Relaxed structures from a DFT study of these cases:
- MoO2Cl2 adsorbed on a full inhibitor layer of butanethiol (bound by BuSH + OH* → C4H9S* + H2O; 3.1 per nm²), less one molecule per cell, on amorphous Ta2O5 with 4.7 OH per nm²
- the reaction [C4H9S]* + MoO2Cl2 → Cl* + [C4H9S]MoO2Cl at a full inhibitor layer of butanethiol (bound by BuSH + OH* → C4H9S* + H2O; 3.1 per nm²), less one molecule per cell, on amorphous Ta2O5 with 4.7 OH per nm²
- the reaction O-H* + MoO2Cl2 → O-MoO2Cl* + HCl at a full inhibitor layer of butanethiol (bound by BuSH + OH* → C4H9S* + H2O; 3.1 per nm²) on amorphous Ta2O5 with 4.7 OH per nm²
- the reaction O-H* + MoO2Cl2 → O-MoO2Cl* + HCl at a full inhibitor layer of butanethiol (bound by BuSH + OH* → C4H9S* + H2O; 3.1 per nm²), less one molecule per cell, on amorphous Ta2O5 with 4.7 OH per nm²
- the reaction [C4H9S]* + MoO2Cl2 → Cl* + [C4H9S]MoO2Cl at a full inhibitor layer of butanethiol (bound by BuSH + OH* → C4H9S* + H2O; 3.1 per nm²) on amorphous Ta2O5 with 4.7 OH per nm²
- MoO2Cl2 adsorbed on a full inhibitor layer of butanethiol (bound by BuSH + OH* → C4H9S* + H2O; 3.1 per nm²) on amorphous Ta2O5 with 4.7 OH per nm²

They can include metastable forms and reference structures, such as a clean host or a free molecule. Learned potentials proposed many of the starting structures, and made any amorphous part.

A slab (C16Cl2H44MoO64S4Ta24), relaxed in r2SCAN+rVV10 with the first 49 atoms held:
155
Lattice="11.1278 0 0 -0.443 11.4116 0 0 0 30" pbc="T T F"
H 3.724 9.519 6
H 2.882 7.387 6.176
O 2.842 9.295 6.318
O 2.924 6.495 6.567
H 0.595 9.244 6.573
H 1.854 0.684 7.546
O 0.745 9.534 7.479
H 6.773 5.905 7.679
O 9.882 7.999 7.74
O 7.698 6.181 7.752
O 4.599 10.291 7.785
O 2.536 0.328 8.125
O 4.84 5.154 8.054
Ta 2.679 9.712 8.248
Ta 3.183 6.081 8.387
O 7.596 0.341 8.471
O 9.711 10.951 8.577
H 5.228 4.593 8.747
O 1.61 5.16 8.701
O 10.525 2.332 8.774
O 10.202 5.142 8.752
Ta 9.133 6.652 8.841
O 3.209 7.957 8.753
Ta 5.841 0.005 9.033
O 1.934 2.64 8.963
Ta 10.502 9.309 9.037
O 4.866 1.625 9.154
Ta 9.224 1.087 9.33
Ta 0.371 3.85 9.551
O 7.918 2.576 9.663
O 1.227 9.525 9.707
Ta 3.028 1.444 9.814
O 8.508 8.423 9.819
O 3.427 10.754 9.916
O -0.254 7.551 10.129
O 3.652 5.793 10.381
O 8.093 5.995 10.474
O 5.946 4.169 10.618
O 5.814 10.594 10.649
Ta 7.89 4.029 10.814
O 9.86 3.814 10.904
O 9.649 0.663 11.041
O 5.704 8.032 10.97
O 10.435 9.963 11.014
O 1.763 1.004 11.234
O 3.557 2.826 11.165
O 1.224 3.877 11.188
Ta 7.494 7.897 11.373
O 2.809 8.551 11.393
Ta 4.323 4.62 11.562
Ta 0.796 8.408 11.571
Ta 4.365 9.517 11.587
Ta -0.21 11.398 12.214
O -0.032 2.024 12.542
O 1.279 6.797 12.492
O 7.685 9.395 12.481
O 3.794 11.156 12.543
O 7.998 3.49 12.577
Ta 1.96 2.718 12.697
O 10.202 8.078 12.728
O 0.997 9.978 12.719
O 2.901 4.6 12.936
O 5.34 5.552 12.894
Ta 10.03 3.564 12.962
O 9.935 5.409 12.986
O 7.671 6.802 12.996
O 4.808 8.94 13.372
O 3.585 2.267 13.642
O 9.685 11.103 13.652
O 1.62 0.871 13.774
O 0.765 3.924 13.811
Ta 3.46 0.371 14.094
Ta 1.705 5.778 14.107
Ta 9.623 6.98 14.081
Ta 8.216 10.133 14.203
Ta 6.46 5.942 14.348
O 6.715 11.241 14.394
O 2.994 7.099 14.557
O 9.382 3.066 14.712
O 0.107 6.608 14.942
O 8.589 8.426 14.941
O 2.91 10.024 14.95
Ta 4.072 8.545 15.109
O 6.265 4.272 15.231
O 8.317 5.646 15.159
O 5.616 7.198 15.336
O 4.767 0.787 15.493
H 1.441 2.668 15.662
Ta 8.019 3.727 15.814
Ta 6.454 0.333 16.181
S 2.46 4.799 16.209
O 5.471 9.692 16.174
O 7.275 2.056 16.277
C 1.588 3.235 16.581
S 8.515 10.915 16.624
H 1.898 0.478 16.714
H 10.42 8.646 16.908
H 0.593 3.486 16.962
H 5.598 9.3 17.064
H 3.419 2.356 17.289
H 7.935 8.695 17.311
Cl 3.238 8.108 17.379
C 2.364 2.397 17.585
C 1.814 0.977 17.689
C 8.596 9.459 17.722
H 0.737 1.013 17.895
H 9.517 1.926 17.901
S 8.894 4.278 17.917
H 0.479 6.591 17.871
C 9.998 8.904 17.885
O 6.155 0.178 18.043
S 5.103 5.654 18.327
H 10.66 9.662 18.319
H 9.182 6.985 18.373
H 3.603 0.103 18.536
H 2.334 2.879 18.569
H 5.724 10.803 18.61
C 2.531 0.15 18.746
C 9.113 2.599 18.659
H 5.893 3.471 18.651
H 8.191 9.78 18.683
C 9.947 7.662 18.771
O 5.817 8.918 18.824
H 1.717 10.535 18.781
H 8.122 2.231 18.935
C 0.15 6.933 18.856
H 0.931 7.584 19.253
C 5.736 4.285 19.367
H -0.108 3.046 19.544
H 0.079 6.059 19.508
Mo 5.184 7.531 19.633
H 2.404 0.591 19.739
H 10.583 0.589 19.759
H 6.707 4.583 19.764
H 9.602 7.948 19.772
C 10.039 2.67 19.858
H 3.774 3.728 20.049
H 5.294 1.771 20.297
C 10.195 1.295 20.503
C 4.78 3.849 20.462
H 9.65 3.385 20.591
H 9.208 0.919 20.796
O 6.31 7.057 20.785
Cl 3.313 7.963 20.844
C 5.24 2.533 21.084
H 4.717 4.63 21.228
H 0.974 1.717 21.435
H 6.258 2.652 21.471
C -0.009 1.331 21.712
H 3.299 1.921 21.822
H 0.13 0.337 22.139
C 4.314 2.063 22.197
H 10.718 1.981 22.493
H 4.647 1.113 22.618
H 4.268 2.794 23.007

A slab (C12ClH35O62S3Ta24), relaxed in r2SCAN+rVV10 with the first 49 atoms held:
137
Lattice="11.1278 0 0 -0.443 11.4116 0 0 0 30" pbc="T T F"
H 3.724 9.519 6
H 2.882 7.387 6.176
O 2.842 9.295 6.318
O 2.924 6.495 6.567
H 0.595 9.244 6.573
H 1.854 0.684 7.546
O 0.745 9.534 7.479
H 6.773 5.905 7.679
O 9.882 7.999 7.74
O 7.698 6.181 7.752
O 4.599 10.291 7.785
O 2.536 0.328 8.125
O 4.84 5.154 8.054
Ta 2.679 9.712 8.248
Ta 3.183 6.081 8.387
O 7.596 0.341 8.471
O 9.711 10.951 8.577
H 5.228 4.593 8.747
O 1.61 5.16 8.701
O 10.525 2.332 8.774
O 10.202 5.142 8.752
Ta 9.133 6.652 8.841
O 3.209 7.957 8.753
Ta 5.841 0.005 9.033
O 1.934 2.64 8.963
Ta 10.502 9.309 9.037
O 4.866 1.625 9.154
Ta 9.224 1.087 9.33
Ta 0.371 3.85 9.551
O 7.918 2.576 9.663
O 1.227 9.525 9.707
Ta 3.028 1.444 9.814
O 8.508 8.423 9.819
O 3.427 10.754 9.916
O -0.254 7.551 10.129
O 3.652 5.793 10.381
O 8.093 5.995 10.474
O 5.946 4.169 10.618
O 5.814 10.594 10.649
Ta 7.89 4.029 10.814
O 9.86 3.814 10.904
O 9.649 0.663 11.041
O 5.704 8.032 10.97
O 10.435 9.963 11.014
O 1.763 1.004 11.234
O 3.557 2.826 11.165
O 1.224 3.877 11.188
Ta 7.494 7.897 11.373
O 2.809 8.551 11.393
Ta 4.316 4.612 11.558
Ta 0.801 8.417 11.569
Ta 4.363 9.516 11.561
Ta -0.218 11.394 12.229
O 1.321 6.822 12.527
O 7.636 9.389 12.51
O 3.796 11.158 12.529
O -0.039 2.026 12.574
O 7.997 3.502 12.585
Ta 1.952 2.721 12.706
O 10.216 8.055 12.712
O 1.008 9.977 12.715
O 2.9 4.615 12.937
O 5.358 5.525 12.881
Ta 10.008 3.569 12.986
O 9.944 5.401 13.017
O 7.693 6.798 12.999
O 4.815 8.923 13.312
O 3.579 2.281 13.647
O 9.677 11 13.63
O 1.634 0.863 13.774
O 0.778 3.933 13.842
Ta 3.488 0.377 14.083
Ta 1.7 5.785 14.119
Ta 9.615 7.016 14.098
Ta 8.128 10.181 14.217
O 7.394 0.248 14.3
Ta 6.488 5.893 14.326
O 2.964 7.189 14.625
O 9.37 3.078 14.754
O 0.106 6.598 14.951
O 8.64 8.464 14.963
O 3.011 10.058 14.997
Ta 4.145 8.542 15.068
O 6.312 4.228 15.229
O 8.327 5.662 15.18
O 5.634 7.144 15.3
O 4.889 0.817 15.385
O 6.048 9.698 15.559
H 1.652 2.741 15.687
Ta 8.051 3.762 15.891
Ta 6.579 0.434 16.091
S 2.602 4.907 16.209
H 6.358 9.163 16.304
O 7.298 2.134 16.518
C 1.773 3.323 16.6
S 8.618 11.043 16.591
H 2.165 0.57 16.764
H 10.56 8.925 16.847
H 0.766 3.551 16.965
H 3.61 2.478 17.328
H 8.103 8.811 17.362
Cl 3.984 8.471 17.47
C 2.555 2.512 17.619
C 2.013 1.089 17.722
H 0.873 7.034 17.724
C 8.733 9.624 17.732
C 10.17 9.14 17.847
O 5.615 11.204 17.791
H 0.925 1.115 17.858
H 9.688 2.142 18.006
S 8.914 4.454 17.96
H 5.14 10.391 18.022
H 9.57 7.141 18.325
H -0.333 9.941 18.257
H 2.519 3.002 18.599
H 3.756 0.31 18.731
C 0.545 7.303 18.731
C 10.269 7.889 18.711
H 8.339 9.959 18.694
C 2.67 0.29 18.838
C 9.302 2.833 18.758
H 1.91 10.658 18.832
H 8.363 2.426 19.137
H 1.269 8.015 19.135
H 0.588 6.399 19.342
H 0.111 3.457 19.443
H 9.936 8.12 19.73
H 2.428 0.715 19.815
H 11.005 1.004 19.885
C 10.317 3.044 19.866
C 10.626 1.742 20.6
H 9.94 3.788 20.575
H 9.699 1.326 21.009
H 1.437 2.381 21.327
C 0.513 1.948 21.717
H 0.766 1.008 22.209
H 0.124 2.63 22.476

A molecule (C4ClH9MoO2S), relaxed in r2SCAN+rVV10:
18
C4ClH9MoO2S
C -0.903 -1.845 -0.106
C -0.463 -1.265 1.232
C -0.858 0.195 1.43
C -0.327 1.149 0.368
S 1.519 1.201 0.403
H -0.388 -1.374 -0.946
H -0.688 -2.912 -0.155
H -1.978 -1.715 -0.257
H 0.622 -1.362 1.337
H -0.9 -1.846 2.048
H -1.95 0.285 1.408
H -0.535 0.54 2.416
H -0.66 2.17 0.548
H -0.652 0.853 -0.63
Mo 1.983 1.341 -1.835
O 0.982 0.243 -2.639
O 3.598 0.903 -2.017
Cl 1.598 3.44 -2.604

A slab (C12Cl2H36MoO65S3Ta24), relaxed in r2SCAN+rVV10 with the first 49 atoms held:
143
Lattice="11.1278 0 0 -0.443 11.4116 0 0 0 30" pbc="T T F"
H 3.724 9.519 6
H 2.882 7.387 6.176
O 2.842 9.295 6.318
O 2.924 6.495 6.567
H 0.595 9.244 6.573
H 1.854 0.684 7.546
O 0.745 9.534 7.479
H 6.773 5.905 7.679
O 9.882 7.999 7.74
O 7.698 6.181 7.752
O 4.599 10.291 7.785
O 2.536 0.328 8.125
O 4.84 5.154 8.054
Ta 2.679 9.712 8.248
Ta 3.183 6.081 8.387
O 7.596 0.341 8.471
O 9.711 10.951 8.577
H 5.228 4.593 8.747
O 1.61 5.16 8.701
O 10.525 2.332 8.774
O 10.202 5.142 8.752
Ta 9.133 6.652 8.841
O 3.209 7.957 8.753
Ta 5.841 0.005 9.033
O 1.934 2.64 8.963
Ta 10.502 9.309 9.037
O 4.866 1.625 9.154
Ta 9.224 1.087 9.33
Ta 0.371 3.85 9.551
O 7.918 2.576 9.663
O 1.227 9.525 9.707
Ta 3.028 1.444 9.814
O 8.508 8.423 9.819
O 3.427 10.754 9.916
O -0.254 7.551 10.129
O 3.652 5.793 10.381
O 8.093 5.995 10.474
O 5.946 4.169 10.618
O 5.814 10.594 10.649
Ta 7.89 4.029 10.814
O 9.86 3.814 10.904
O 9.649 0.663 11.041
O 5.704 8.032 10.97
O 10.435 9.963 11.014
O 1.763 1.004 11.234
O 3.557 2.826 11.165
O 1.224 3.877 11.188
Ta 7.494 7.897 11.373
O 2.809 8.551 11.393
Ta 4.321 4.608 11.553
Ta 0.806 8.425 11.565
Ta 4.362 9.527 11.57
Ta -0.227 11.397 12.239
O 1.301 6.816 12.492
O 7.646 9.426 12.464
O 3.763 11.181 12.525
O -0.045 2.035 12.578
O 8.003 3.524 12.592
Ta 1.943 2.73 12.703
O 10.195 8.073 12.719
O 0.989 9.979 12.733
O 2.91 4.63 12.925
O 5.389 5.486 12.893
Ta 10.024 3.597 12.994
O 9.928 5.436 13.011
O 7.692 6.856 13.037
O 4.852 8.97 13.291
O 3.571 2.308 13.65
O 9.622 11.062 13.632
O 1.635 0.873 13.772
O 0.789 3.957 13.829
O 7.331 0.313 14.113
Ta 3.488 0.408 14.085
Ta 1.756 5.818 14.097
Ta 9.655 7.026 14.115
Ta 8.032 10.25 14.129
Ta 6.501 5.894 14.338
O 2.985 7.228 14.566
O 9.419 3.152 14.773
O 0.139 6.586 14.918
O 8.73 8.578 15.047
Ta 4.17 8.569 15.09
O 3.094 10.12 15.054
O 8.349 5.694 15.189
O 6.331 4.257 15.309
O 5.646 7.173 15.273
O 4.919 0.914 15.352
O 6.15 9.764 15.446
H 1.822 2.73 15.722
Ta 8.084 3.798 15.932
Ta 6.598 0.449 15.977
H 9.43 0.185 16.237
S 2.654 4.954 16.187
H 6.501 9.262 16.239
Cl -0.045 9.951 16.226
O 8.259 10.961 16.181
O 7.455 2.081 16.446
C 1.885 3.353 16.615
H 0.86 3.551 16.943
H 2.233 0.634 17.024
Mo 9.152 8.911 17.201
H 3.727 2.571 17.397
H 4.864 6.306 17.365
O 9.814 7.387 17.407
O 7.457 8.653 17.362
S 3.963 8.537 17.51
C 2.674 2.634 17.696
O 5.686 11.222 17.673
C 2.129 1.232 17.94
H 5.253 10.382 17.937
H 1.05 1.281 18.131
S 8.824 4.447 18.055
C 4.81 7.041 18.165
H 9.155 2.048 18.381
H 5.823 7.339 18.435
H 2.646 3.217 18.623
H 3.899 0.448 18.909
H 6.747 2.583 19.006
C 8.87 2.875 19.033
H 4.827 4.481 18.98
C 2.823 0.515 19.089
H 3.041 6.212 19.05
Cl 9.542 10.012 19.166
H 1.995 10.913 19.211
C 4.066 6.451 19.348
C 7.557 2.595 19.742
H 9.686 3.04 19.738
H 7.701 0.45 19.77
C 4.778 5.185 19.819
H 2.675 1.054 20.029
H 5.816 5.428 20.073
H 4.006 7.178 20.164
H 7.344 3.417 20.434
C 7.576 1.262 20.491
H 3.057 4.273 20.772
H 6.589 1.118 20.942
C 4.094 4.525 21.007
H 9.655 1.175 21.14
H 4.602 3.603 21.298
C 8.65 1.169 21.568
H 4.082 5.189 21.874
H 8.551 0.243 22.136
H 8.58 2.003 22.272

A slab (C12Cl2H36MoO65S3Ta24), relaxed in r2SCAN+rVV10 with the first 49 atoms held:
143
Lattice="11.1278 0 0 -0.443 11.4116 0 0 0 30" pbc="T T F"
H 3.724 9.519 6
H 2.882 7.387 6.176
O 2.842 9.295 6.318
O 2.924 6.495 6.567
H 0.595 9.244 6.573
H 1.854 0.684 7.546
O 0.745 9.534 7.479
H 6.773 5.905 7.679
O 9.882 7.999 7.74
O 7.698 6.181 7.752
O 4.599 10.291 7.785
O 2.536 0.328 8.125
O 4.84 5.154 8.054
Ta 2.679 9.712 8.248
Ta 3.183 6.081 8.387
O 7.596 0.341 8.471
O 9.711 10.951 8.577
H 5.228 4.593 8.747
O 1.61 5.16 8.701
O 10.525 2.332 8.774
O 10.202 5.142 8.752
Ta 9.133 6.652 8.841
O 3.209 7.957 8.753
Ta 5.841 0.005 9.033
O 1.934 2.64 8.963
Ta 10.502 9.309 9.037
O 4.866 1.625 9.154
Ta 9.224 1.087 9.33
Ta 0.371 3.85 9.551
O 7.918 2.576 9.663
O 1.227 9.525 9.707
Ta 3.028 1.444 9.814
O 8.508 8.423 9.819
O 3.427 10.754 9.916
O -0.254 7.551 10.129
O 3.652 5.793 10.381
O 8.093 5.995 10.474
O 5.946 4.169 10.618
O 5.814 10.594 10.649
Ta 7.89 4.029 10.814
O 9.86 3.814 10.904
O 9.649 0.663 11.041
O 5.704 8.032 10.97
O 10.435 9.963 11.014
O 1.763 1.004 11.234
O 3.557 2.826 11.165
O 1.224 3.877 11.188
Ta 7.494 7.897 11.373
O 2.809 8.551 11.393
Ta 4.318 4.61 11.554
Ta 0.804 8.418 11.561
Ta 4.367 9.514 11.566
Ta -0.215 11.397 12.224
O 1.295 6.806 12.491
O 7.65 9.401 12.492
O 3.774 11.168 12.532
O -0.04 2.027 12.583
O 7.995 3.504 12.586
Ta 1.952 2.723 12.712
O 10.196 8.066 12.689
O 1.002 9.978 12.719
O 2.913 4.607 12.947
O 5.367 5.51 12.885
Ta 10.009 3.585 12.995
O 9.929 5.416 13.017
O 7.684 6.821 13.011
O 4.833 8.942 13.293
O 3.591 2.277 13.659
O 9.701 11.022 13.665
O 1.642 0.867 13.781
O 0.781 3.942 13.82
Ta 3.491 0.384 14.088
Ta 1.717 5.805 14.099
Ta 9.618 7.042 14.092
O 7.342 0.247 14.168
Ta 8.135 10.197 14.183
Ta 6.49 5.897 14.326
O 3.015 7.132 14.56
O 9.398 3.166 14.783
O 0.119 6.647 14.906
O 8.678 8.519 14.978
O 3.004 10.057 15.021
Ta 4.134 8.547 15.075
O 8.329 5.684 15.181
O 6.313 4.239 15.261
O 5.63 7.139 15.306
O 4.915 0.785 15.416
O 5.993 9.679 15.506
H 0.821 3.152 15.89
Ta 8.047 3.798 15.929
Ta 6.649 0.42 15.972
O 8.168 10.921 16.14
S 2.423 4.929 16.273
H 6.349 9.19 16.264
O 7.394 2.087 16.456
H 3.01 2.094 16.597
H 0.839 0.822 16.719
C 1.391 3.494 16.753
H 8.357 10.292 16.851
C 2.224 2.357 17.316
H 10.727 6.241 17.255
H 4.841 6.315 17.366
H 0.672 3.846 17.498
H 8.062 6.666 17.453
H 10.035 7.831 17.477
S 3.835 8.501 17.498
H 2.52 11.096 17.477
C 1.363 1.137 17.631
H 5.101 10.471 17.836
O 5.825 11.137 17.786
C 10.168 6.858 17.963
S 8.688 4.43 18.098
H 2.752 2.687 18.218
C 8.771 6.28 18.181
C 4.732 7.042 18.169
C 1.741 11.394 18.184
H 0.581 1.42 18.346
O 7.717 9.224 18.348
H 1.13 10.511 18.379
H 5.728 7.373 18.479
H 4.801 4.468 18.921
H 2.968 6.161 18.988
H 0.797 7.547 18.951
H 2.679 0.26 19.119
H 8.39 6.518 19.177
C -0.141 7.06 19.235
Cl 8.613 0.955 19.294
C 3.979 6.408 19.324
H 0.701 5.066 19.359
Mo 7.296 10.304 19.596
C 4.685 5.135 19.783
H 10.457 7.759 19.893
C 0.166 5.776 19.995
H 5.699 5.376 20.122
H 3.884 7.114 20.155
H 10.386 5.284 20.351
Cl 5.237 9.959 20.486
H 2.926 4.132 20.553
C 3.926 4.415 20.89
H 0.792 5.979 20.865
O 8.226 9.781 20.888
H 4.444 3.508 21.204
H 3.809 5.055 21.767

A slab (C12Cl2H36MoO65S3Ta24), relaxed in r2SCAN+rVV10 with the first 49 atoms held:
143
Lattice="11.1278 0 0 -0.443 11.4116 0 0 0 30" pbc="T T F"
H 3.724 9.519 6
H 2.882 7.387 6.176
O 2.842 9.295 6.318
O 2.924 6.495 6.567
H 0.595 9.244 6.573
H 1.854 0.684 7.546
O 0.745 9.534 7.479
H 6.773 5.905 7.679
O 9.882 7.999 7.74
O 7.698 6.181 7.752
O 4.599 10.291 7.785
O 2.536 0.328 8.125
O 4.84 5.154 8.054
Ta 2.679 9.712 8.248
Ta 3.183 6.081 8.387
O 7.596 0.341 8.471
O 9.711 10.951 8.577
H 5.228 4.593 8.747
O 1.61 5.16 8.701
O 10.525 2.332 8.774
O 10.202 5.142 8.752
Ta 9.133 6.652 8.841
O 3.209 7.957 8.753
Ta 5.841 0.005 9.033
O 1.934 2.64 8.963
Ta 10.502 9.309 9.037
O 4.866 1.625 9.154
Ta 9.224 1.087 9.33
Ta 0.371 3.85 9.551
O 7.918 2.576 9.663
O 1.227 9.525 9.707
Ta 3.028 1.444 9.814
O 8.508 8.423 9.819
O 3.427 10.754 9.916
O -0.254 7.551 10.129
O 3.652 5.793 10.381
O 8.093 5.995 10.474
O 5.946 4.169 10.618
O 5.814 10.594 10.649
Ta 7.89 4.029 10.814
O 9.86 3.814 10.904
O 9.649 0.663 11.041
O 5.704 8.032 10.97
O 10.435 9.963 11.014
O 1.763 1.004 11.234
O 3.557 2.826 11.165
O 1.224 3.877 11.188
Ta 7.494 7.897 11.373
O 2.809 8.551 11.393
Ta 4.321 4.607 11.552
Ta 0.806 8.427 11.566
Ta 4.361 9.531 11.568
Ta -0.226 11.4 12.237
O 1.294 6.818 12.499
O 7.655 9.423 12.466
O 3.742 11.172 12.531
O -0.053 2.034 12.572
O 7.998 3.531 12.594
Ta 1.941 2.726 12.71
O 10.201 8.077 12.729
O 0.992 9.981 12.732
O 2.923 4.621 12.944
O 5.393 5.5 12.88
Ta 10.022 3.595 12.995
O 9.93 5.437 13.011
O 7.705 6.859 13.036
O 4.875 8.983 13.284
O 9.633 11.058 13.639
O 3.568 2.289 13.65
O 1.619 0.873 13.765
O 0.781 3.955 13.813
O 7.35 0.299 14.12
Ta 3.47 0.396 14.093
Ta 1.77 5.822 14.099
Ta 9.664 7.02 14.118
Ta 8.049 10.238 14.131
Ta 6.515 5.892 14.323
O 3.063 7.179 14.514
O 9.416 3.158 14.778
O 0.151 6.587 14.922
O 3.091 10.091 15.047
Ta 4.192 8.56 15.075
O 8.754 8.575 15.06
O 8.349 5.687 15.19
O 4.939 0.876 15.327
O 6.321 4.243 15.277
O 5.676 7.167 15.272
O 6.153 9.742 15.449
Ta 8.057 3.79 15.927
Ta 6.605 0.426 15.98
H 0.535 3.522 16.082
S 2.495 4.934 16.241
H 6.504 9.24 16.242
O 8.252 10.94 16.195
H 9.425 0.162 16.259
Cl -0.054 10.014 16.284
H 1.737 1.326 16.38
O 7.454 2.066 16.442
H 3.241 2.208 16.699
C 1.096 3.955 16.912
C 2.364 1.757 17.176
Mo 9.152 8.904 17.214
H 4.757 6.227 17.311
H 0.449 4.671 17.422
O 9.842 7.39 17.407
O 7.461 8.619 17.368
S 3.951 8.492 17.487
H 2.877 11.268 17.629
O 5.685 11.207 17.676
C 1.566 2.863 17.857
H 5.261 10.374 17.964
C 2.788 0.66 18.141
S 8.67 4.472 18.082
C 4.752 6.961 18.114
H 0.678 2.424 18.332
H 9.107 2.096 18.426
H 5.782 7.212 18.366
H 1.919 0.211 18.629
H 2.166 3.3 18.663
H 3.449 1.057 18.916
H 4.592 4.378 18.903
H 6.658 2.508 18.973
H 2.954 6.236 19.032
C 8.761 2.908 19.067
Cl 9.504 9.984 19.199
C 4.001 6.399 19.307
C 7.441 2.562 19.734
C 4.632 5.081 19.745
H 7.705 0.428 19.775
H 9.544 3.113 19.798
H 5.694 5.243 19.954
H 4.008 7.117 20.134
H 7.165 3.371 20.418
C 7.506 1.233 20.487
H 2.889 4.294 20.769
H 6.512 1.034 20.898
C 3.949 4.473 20.962
H 9.558 1.26 21.221
H 4.403 3.519 21.24
C 8.539 1.201 21.607
H 4.017 5.14 21.824
H 8.467 0.274 22.176
H 8.395 2.033 22.302

A slab (C12H36O63S3Ta24), relaxed in r2SCAN+rVV10 with the first 49 atoms held:
138
Lattice="11.1278 0 0 -0.443 11.4116 0 0 0 30" pbc="T T F"
H 3.724 9.519 6
H 2.882 7.387 6.176
O 2.842 9.295 6.318
O 2.924 6.495 6.567
H 0.595 9.244 6.573
H 1.854 0.684 7.546
O 0.745 9.534 7.479
H 6.773 5.905 7.679
O 9.882 7.999 7.74
O 7.698 6.181 7.752
O 4.599 10.291 7.785
O 2.536 0.328 8.125
O 4.84 5.154 8.054
Ta 2.679 9.712 8.248
Ta 3.183 6.081 8.387
O 7.596 0.341 8.471
O 9.711 10.951 8.577
H 5.228 4.593 8.747
O 1.61 5.16 8.701
O 10.525 2.332 8.774
O 10.202 5.142 8.752
Ta 9.133 6.652 8.841
O 3.209 7.957 8.753
Ta 5.841 0.005 9.033
O 1.934 2.64 8.963
Ta 10.502 9.309 9.037
O 4.866 1.625 9.154
Ta 9.224 1.087 9.33
Ta 0.371 3.85 9.551
O 7.918 2.576 9.663
O 1.227 9.525 9.707
Ta 3.028 1.444 9.814
O 8.508 8.423 9.819
O 3.427 10.754 9.916
O -0.254 7.551 10.129
O 3.652 5.793 10.381
O 8.093 5.995 10.474
O 5.946 4.169 10.618
O 5.814 10.594 10.649
Ta 7.89 4.029 10.814
O 9.86 3.814 10.904
O 9.649 0.663 11.041
O 5.704 8.032 10.97
O 10.435 9.963 11.014
O 1.763 1.004 11.234
O 3.557 2.826 11.165
O 1.224 3.877 11.188
Ta 7.494 7.897 11.373
O 2.809 8.551 11.393
Ta 4.314 4.607 11.553
Ta 0.806 8.43 11.561
Ta 4.368 9.523 11.564
Ta -0.234 11.396 12.246
O 1.308 6.815 12.506
O 7.683 9.401 12.467
O 3.764 11.157 12.532
O -0.042 2.027 12.578
O 8 3.525 12.594
Ta 1.95 2.718 12.711
O 10.232 8.064 12.715
O 0.999 9.982 12.725
O 2.915 4.614 12.948
O 5.373 5.514 12.875
Ta 10.021 3.592 12.985
O 9.95 5.421 13.012
O 7.706 6.814 13.006
O 4.878 8.963 13.295
O 3.585 2.278 13.638
O 9.667 11.029 13.675
O 1.634 0.868 13.78
O 0.784 3.937 13.833
O 7.243 0.172 14.086
Ta 3.494 0.388 14.093
Ta 1.714 5.808 14.097
Ta 9.631 7.04 14.104
Ta 8.083 10.183 14.186
Ta 6.51 5.887 14.306
O 3.03 7.171 14.528
O 9.413 3.135 14.773
O 0.124 6.603 14.946
O 8.666 8.493 14.957
O 3.069 10.067 15.046
Ta 4.171 8.532 15.05
O 6.316 4.217 15.226
O 8.34 5.664 15.176
O 4.926 0.852 15.347
O 5.66 7.139 15.28
O 6.185 9.682 15.499
Ta 8.046 3.78 15.893
Ta 6.634 0.409 15.955
H 0.54 3.538 16.141
O 8.227 11.01 16.139
S 2.506 4.951 16.249
H 9.382 0.228 16.285
H 6.488 9.171 16.263
H 1.669 1.325 16.435
O 7.436 2.069 16.437
H 3.198 2.187 16.636
C 1.123 3.977 16.954
C 2.351 1.758 17.183
H 4.818 6.233 17.304
H 0.484 4.689 17.479
S 3.98 8.483 17.5
H 2.877 11.269 17.602
O 5.702 11.192 17.666
C 1.62 2.89 17.893
H 5.205 10.383 17.905
S 8.653 4.533 18.04
C 2.834 0.675 18.135
C 4.826 6.967 18.107
H 5.864 7.22 18.336
H 9.278 2.206 18.37
H 0.755 2.48 18.432
H 2.002 0.249 18.703
H 2.279 3.329 18.651
H 3.556 1.078 18.849
H 6.806 2.408 18.927
H 4.702 4.371 18.868
C 8.869 2.982 19.02
H 3.071 6.222 19.076
C 4.125 6.386 19.321
H 8.062 0.415 19.677
C 7.586 2.513 19.685
C 4.772 5.062 19.718
H 9.636 3.238 19.751
H 5.842 5.22 19.891
H 4.157 7.092 20.158
C 7.769 1.177 20.407
H 7.248 3.279 20.391
H 6.792 0.864 20.786
H 3.069 4.255 20.791
C 4.135 4.435 20.95
H 9.788 1.415 21.2
H 4.6 3.479 21.198
C 8.772 1.224 21.553
H 4.231 5.09 21.819
H 8.792 0.278 22.095
H 8.515 2.011 22.267
